Relaxed structures from a DFT study of interstitial O in amorphous In-Ga-Zn oxide (In:Ga:Zn = 1:1:2)

They can include metastable forms and reference structures, such as a clean host or a free molecule. Learned potentials proposed many of the starting structures, and made any amorphous part.

A periodic cell (Ga18In18O91Zn36, charge -1, net moment 1 μB), relaxed in HSE06:
163
Lattice="12.8336 0 0 0 12.8336 0 0 0 12.8336" pbc="T T T"
Zn 4.848 7.9 0.047
O 7.867 9.369 0.024
O 2.201 12.627 0.002
O 11.464 5.382 0.149
O 8.136 5.941 0.114
Zn 5.729 12.367 0.083
Zn 11.829 1.668 0.475
O 7.621 12.709 0.647
O 4.155 5.28 1.044
Zn 8.185 7.632 0.983
Ga 8.324 1.662 1.071
O 3.62 2.121 1.11
O 12.444 12.713 1.092
O 0.7 7.113 1.231
O 10.182 7.859 1.191
O 10.132 1.397 1.336
O 1.591 10.082 1.341
Zn 3.057 11.255 1.29
Ga 2.116 1.103 1.367
O 0.769 2.388 1.362
Ga 2.344 6.168 1.413
O 9.943 10.692 1.382
Zn 7.944 10.819 1.382
O 4.867 11.545 1.581
O 6.053 4.379 1.699
In 11.658 6.515 1.932
O 5.425 7.888 1.873
Zn 3.911 3.664 2.207
In 10.768 12.428 2.238
Zn 10.403 9.204 2.579
O 7.857 2.139 2.773
Zn 0.601 3.628 2.847
O 2.276 4.776 2.789
In 6.264 6.14 2.785
Zn 1.1 8.774 2.806
O 2.479 0.068 2.878
O 7.954 7.273 2.859
O 2.629 7.488 2.991
O 7.076 10.583 3.084
O 12.037 8.444 3.217
O 12.016 5.011 3.282
Ga 4.315 8.191 3.281
Ga 5.352 11.146 3.307
Zn 6.481 3.196 3.482
Zn 1.038 11.86 3.559
O 9.22 12.457 3.639
O 4.645 2.852 3.937
O 12.101 12.43 3.853
O 4.186 9.862 3.976
Zn 3.779 0.956 4.143
O 4.831 6.677 4.317
O 9.402 9.437 4.263
Ga 8.407 10.973 4.288
O 7.027 4.947 4.429
O 1.117 10.121 4.382
In 8.986 1.528 4.464
In 2.866 5.841 4.512
Ga 8.452 7.861 4.504
O 5.252 12.492 4.548
O 0.493 3.232 4.761
Zn 12.03 9.523 4.84
O 9.744 6.59 4.944
Ga 12.497 4.838 5.079
Ga 8.772 5.053 5.203
O 9.268 3.357 5.334
O 1.013 6.157 5.331
Zn 2.755 9.995 5.413
Ga 11.718 12.63 5.633
O 7.234 1.48 5.671
O 7.063 7.882 5.676
O 3.082 1.547 5.837
O 7.705 11.343 5.944
O 10.339 0.915 5.981
Ga 6.438 12.733 5.965
Zn 1.261 2.166 6.14
O 11.159 10.896 6.066
In 4.413 3.02 6.169
O 3.716 5.025 6.231
In 6.106 5.947 6.257
O 2.731 8.21 6.384
O 12.162 8.25 6.357
O 0.421 0.363 6.484
Zn 10.748 6.81 6.622
Ga 1.001 7.485 6.585
O 11.614 5.028 6.666
O 2.893 11.476 6.696
Zn 7.845 2.961 6.817
O 8.133 5.429 6.913
Zn 7.042 9.326 6.961
O 6.097 3.815 7.051
Zn 9.415 11.298 7.141
O 5.148 9.692 7.342
Zn 11.915 9.852 7.537
Ga 1.43 12.178 7.642
O 5.687 12.57 7.638
Ga 4.099 8.207 7.695
Ga 4.352 11.301 7.735
Zn 10.396 1.573 7.816
O 1.399 3.409 7.759
O 8.743 9.62 7.756
Zn 2.862 4.721 7.98
O 5.322 6.877 7.976
Zn 12.505 4.142 8.173
O 0.692 10.634 8.199
O 0.791 6.935 8.298
O 8.97 2.882 8.41
O 3.969 3.007 8.386
O 10.203 12.473 8.422
O 10.062 6.807 8.478
In 8.95 5.027 8.78
O 11.771 2.361 8.934
Zn 2.334 2.312 9.115
O 1.702 0.422 9.164
In 5.721 3.571 9.229
O 3.228 8.474 9.302
O 11.474 9.182 9.291
In 9.294 8.72 9.48
O 4.049 11.581 9.542
Ga 2.021 7.141 9.637
O 6.719 1.797 9.698
O 2.973 5.591 9.718
In 11.823 7.109 9.662
O 7.086 5.029 9.799
Zn 6.193 6.836 9.824
In 5.797 12.817 9.802
Zn 12.812 1.09 10.007
O 12.338 5.091 9.988
O 7.266 8.476 10.041
Zn 0.207 10.268 10.029
Ga 10.509 12.111 10.156
In 8.539 2.382 10.533
Zn 11.381 3.5 10.584
Zn 3.588 9.945 10.571
O 9.612 4.248 10.694
O 12.28 12.123 10.693
Zn 2.827 0.102 10.901
O 9.603 10.666 10.944
O 9.579 0.661 11.037
O 0.738 7.361 10.954
O 6.81 11.469 11.028
O 2.495 2.156 11.061
O 10.167 7.585 11.101
O 1.776 10.249 11.252
O 5.057 3.781 11.352
Ga 6.736 9.622 11.359
O 4.742 0.454 11.575
O 12.455 2.294 11.62
O 5.495 6.482 11.631
In 3.677 5.409 11.693
O 4.977 9.526 11.841
Zn 8.455 12.13 11.795
Zn 0.176 5.634 11.904
Zn 4.216 2.24 12.113
Zn 9.822 5.778 12.067
Zn 1.307 3.048 12.306
O 12.276 9.651 12.329
In 6.686 4.667 12.397
In 10.278 9.276 12.433
O 7.76 2.73 12.502
O 1.826 4.876 12.609
In 1.275 8.584 12.606
In 0.424 11.449 12.607
O 2.978 7.321 12.768

A periodic cell (Ga18In18O91Zn36, charge -2), relaxed in r2SCAN:
163
Lattice="12.8336 0 0 0 12.8336 0 0 0 12.8336" pbc="T T T"
O 7.894 9.353 0.025
Zn 5.751 12.283 0.037
O 2.236 12.641 0.027
O 11.455 5.365 0.162
O 8.179 5.903 0.162
Zn 11.822 1.656 0.469
O 7.638 12.673 0.658
Zn 8.178 7.615 0.973
Ga 8.321 1.627 1.09
O 3.61 2.233 1.096
O 3.922 5.629 1.062
O 12.442 12.706 1.075
O 0.778 7.08 1.197
O 10.177 7.84 1.226
O 10.139 1.389 1.347
O 1.692 10.024 1.321
Zn 3.097 11.252 1.285
Ga 2.156 1.143 1.374
O 0.75 2.377 1.369
O 9.933 10.669 1.4
Zn 7.938 10.789 1.396
Ga 2.188 5.94 1.531
O 4.885 11.607 1.601
O 6.066 4.296 1.746
O 5.332 7.962 1.811
In 11.678 6.513 1.93
Zn 4.064 3.805 2.128
In 10.781 12.406 2.242
Zn 10.425 9.197 2.598
In 6.174 6.134 2.698
O 7.848 2.063 2.799
O 7.85 7.311 2.834
Zn 1.131 8.819 2.816
O 2.513 0.115 2.894
Zn 0.59 3.524 2.915
O 2.279 4.647 2.92
O 2.551 7.479 3.092
O 7.07 10.558 3.097
O 12.077 8.43 3.207
O 12.083 5.021 3.292
Ga 4.252 8.195 3.254
Ga 5.349 11.148 3.319
Zn 6.518 3.232 3.439
Zn 1.086 11.933 3.617
O 9.249 12.418 3.665
O 12.136 12.498 3.845
O 4.685 2.867 3.961
O 4.153 9.876 3.96
Zn 3.824 1.018 4.127
O 4.829 6.697 4.295
O 9.407 9.4 4.268
Ga 8.412 10.94 4.297
O 7.022 4.977 4.423
O 1.111 10.17 4.389
In 8.986 1.504 4.478
Ga 8.413 7.838 4.474
In 2.869 5.866 4.581
O 5.255 12.501 4.558
O 0.372 3.161 4.81
Zn 12.06 9.5 4.845
O 9.745 6.58 4.886
Ga 12.478 4.825 5.113
Ga 8.761 5.044 5.186
O 9.277 3.349 5.339
Zn 2.757 9.978 5.416
O 1.015 6.089 5.453
Ga 11.726 12.629 5.623
O 7.259 1.459 5.726
O 7.064 7.883 5.693
O 3.081 1.552 5.838
O 10.33 0.888 6.002
O 11.152 10.886 6.021
O 7.703 11.321 5.953
Ga 6.434 12.719 5.979
Zn 1.276 2.171 6.158
In 4.438 3.025 6.18
O 3.763 5.053 6.286
In 6.103 5.949 6.258
O 2.754 8.176 6.338
O 12.172 8.227 6.374
O 0.435 0.364 6.463
Zn 10.712 6.819 6.585
O 11.566 5.027 6.691
Ga 1.024 7.47 6.672
O 2.925 11.473 6.675
Zn 7.858 2.954 6.84
O 8.162 5.448 6.907
Zn 7.054 9.325 6.973
O 6.128 3.818 7.08
Zn 9.412 11.311 7.122
O 5.162 9.678 7.306
Zn 11.861 9.86 7.518
Ga 1.455 12.173 7.603
Ga 4.103 8.192 7.685
O 8.764 9.624 7.747
O 5.687 12.55 7.652
Zn 10.409 1.564 7.815
O 1.408 3.424 7.758
Ga 4.355 11.266 7.759
Zn 2.855 4.767 8.022
O 5.341 6.878 8.011
O 0.689 10.62 8.101
Zn 12.5 4.127 8.163
O 9.006 2.876 8.412
O 3.967 3.004 8.396
O 0.905 6.996 8.408
O 10.219 12.459 8.409
O 10.063 6.845 8.451
In 8.979 5.035 8.774
O 11.795 2.332 8.922
O 1.723 0.402 9.136
Zn 2.33 2.312 9.116
O 3.209 8.58 9.235
In 5.707 3.607 9.257
O 11.481 9.23 9.292
In 9.294 8.734 9.495
In 11.857 7.119 9.579
O 4.056 11.559 9.567
O 6.721 1.815 9.695
O 2.993 5.595 9.749
O 7.115 5.036 9.802
In 5.801 12.826 9.801
O 12.301 5.06 9.947
Zn 6.204 6.819 9.868
Ga 2.13 7.222 9.887
Zn 0.259 10.292 9.939
Zn 0.011 1.071 9.988
O 7.243 8.495 10.037
Ga 10.525 12.097 10.147
In 8.546 2.382 10.539
Zn 11.376 3.463 10.574
Zn 3.604 9.895 10.626
O 9.627 4.248 10.705
O 12.302 12.108 10.662
Zn 2.838 0.042 10.885
O 9.611 0.657 11.038
O 0.58 7.364 10.975
O 9.614 10.664 10.951
O 6.843 11.485 11.036
O 2.481 2.114 11.055
O 10.159 7.579 11.098
O 1.751 10.327 11.203
O 5.048 3.785 11.395
Ga 6.743 9.63 11.378
O 4.743 0.44 11.585
O 12.452 2.259 11.608
O 5.571 6.463 11.695
In 3.667 5.435 11.752
Zn 0.121 5.607 11.848
Zn 8.493 12.131 11.818
O 2.99 7.57 11.885
O 5.003 9.636 11.928
Zn 4.211 2.221 12.099
Zn 9.83 5.782 12.054
Zn 1.297 3.031 12.29
In 10.284 9.257 12.447
O 7.768 2.692 12.516
In 6.692 4.626 12.496
O 12.28 9.653 12.479
O 1.741 4.86 12.609
In 1.276 8.58 12.574
In 0.446 11.462 12.581
Zn 4.743 7.895 12.82

A periodic cell (Ga18In18O91Zn36, charge -2), relaxed in HSE06:
163
Lattice="12.8336 0 0 0 12.8336 0 0 0 12.8336" pbc="T T T"
O 7.9 9.356 0.027
O 2.226 12.643 0.034
O 8.165 5.901 0.143
Zn 5.753 12.322 0.069
O 11.454 5.381 0.165
Zn 11.834 1.647 0.471
O 7.641 12.679 0.659
O 3.91 5.615 1.03
Zn 8.196 7.605 0.97
Ga 8.326 1.634 1.095
O 3.616 2.234 1.09
O 12.426 12.69 1.069
O 0.786 7.079 1.184
O 10.19 7.844 1.22
O 10.139 1.382 1.339
O 1.694 10.016 1.305
Zn 3.09 11.26 1.278
Ga 2.169 1.146 1.378
O 0.761 2.368 1.368
O 9.941 10.674 1.407
Zn 7.947 10.788 1.399
Ga 2.188 5.933 1.504
O 4.88 11.605 1.611
O 6.065 4.331 1.763
O 5.324 7.938 1.813
In 11.693 6.523 1.918
Zn 4.067 3.808 2.121
In 10.773 12.412 2.241
Zn 10.422 9.194 2.599
In 6.183 6.151 2.727
O 7.859 2.068 2.804
O 7.855 7.317 2.835
Zn 1.138 8.828 2.811
O 2.511 0.128 2.901
Zn 0.593 3.537 2.903
O 2.285 4.661 2.908
O 2.552 7.482 3.09
O 7.072 10.576 3.098
O 12.083 8.442 3.199
O 12.092 5.042 3.284
Ga 4.248 8.191 3.251
Ga 5.351 11.148 3.324
Zn 6.53 3.248 3.435
Zn 1.078 11.953 3.629
O 9.251 12.422 3.67
O 12.118 12.482 3.842
O 4.699 2.869 3.961
O 4.166 9.869 3.96
Zn 3.841 1.019 4.138
O 4.821 6.699 4.291
O 9.394 9.402 4.262
Ga 8.413 10.945 4.296
O 7.024 4.996 4.434
O 1.127 10.18 4.384
In 8.978 1.495 4.489
Ga 8.416 7.837 4.477
In 2.87 5.87 4.564
O 5.263 12.49 4.572
O 0.385 3.173 4.797
Zn 12.088 9.5 4.848
O 9.736 6.58 4.9
Ga 12.497 4.833 5.1
Ga 8.761 5.045 5.19
O 9.252 3.346 5.322
O 1.031 6.095 5.448
Zn 2.767 9.982 5.419
Ga 11.719 12.625 5.621
O 7.274 1.432 5.744
O 7.071 7.871 5.697
O 3.095 1.573 5.839
O 10.345 0.904 5.995
O 11.156 10.884 6.029
O 7.708 11.312 5.952
Ga 6.439 12.704 5.995
Zn 1.276 2.17 6.147
In 4.431 3.051 6.166
O 3.748 5.056 6.268
In 6.121 5.947 6.274
O 0.447 0.347 6.434
O 2.748 8.188 6.356
O 12.185 8.223 6.371
Zn 10.721 6.808 6.593
O 11.584 5.026 6.672
Ga 1.031 7.462 6.675
O 2.925 11.468 6.698
Zn 7.851 2.958 6.832
O 8.166 5.431 6.912
Zn 7.05 9.314 6.975
O 6.117 3.82 7.067
Zn 9.414 11.288 7.133
O 5.158 9.68 7.326
Zn 11.882 9.847 7.518
Ga 1.449 12.177 7.603
Ga 4.101 8.194 7.689
O 5.697 12.535 7.669
Zn 10.388 1.556 7.825
O 1.409 3.417 7.757
O 8.753 9.614 7.77
Ga 4.356 11.266 7.777
Zn 2.852 4.763 8.016
O 5.34 6.882 7.998
O 0.678 10.64 8.122
Zn 12.503 4.125 8.16
O 8.983 2.872 8.421
O 3.976 3.026 8.394
O 0.895 6.998 8.409
O 10.208 12.452 8.416
O 10.063 6.823 8.463
In 8.972 5.022 8.778
O 11.787 2.331 8.915
O 1.712 0.41 9.129
Zn 2.351 2.301 9.101
O 3.206 8.569 9.238
In 5.713 3.598 9.254
O 11.472 9.216 9.287
In 9.297 8.72 9.499
In 11.853 7.118 9.582
O 4.056 11.567 9.579
O 6.705 1.81 9.714
O 2.984 5.6 9.745
O 7.106 5.032 9.767
In 5.807 12.815 9.814
O 12.287 5.067 9.944
Zn 6.213 6.817 9.87
Ga 2.121 7.22 9.886
Zn 0.001 1.073 9.991
Zn 0.238 10.302 9.954
O 7.259 8.486 10.054
Ga 10.512 12.103 10.152
In 8.523 2.386 10.549
Zn 11.371 3.461 10.558
Zn 3.599 9.887 10.628
O 9.614 4.232 10.699
O 12.285 12.115 10.674
Zn 2.84 0.045 10.889
O 9.583 0.663 11.021
O 2.484 2.106 11.048
O 0.574 7.372 10.968
O 9.623 10.666 10.964
O 6.845 11.477 11.029
O 10.16 7.588 11.1
O 1.746 10.333 11.211
O 5.054 3.791 11.395
Ga 6.751 9.627 11.382
O 4.752 0.44 11.59
O 12.446 2.266 11.608
In 3.662 5.434 11.733
O 5.562 6.446 11.689
Zn 0.117 5.616 11.845
Zn 8.486 12.128 11.816
O 2.975 7.564 11.886
O 5.011 9.608 11.914
Zn 4.211 2.224 12.087
Zn 9.825 5.772 12.054
Zn 1.297 3.022 12.283
In 10.292 9.259 12.446
O 7.76 2.701 12.528
In 6.671 4.631 12.521
O 12.281 9.656 12.465
O 1.736 4.855 12.589
In 1.272 8.581 12.565
In 0.444 11.457 12.589
Zn 4.74 7.877 12.814
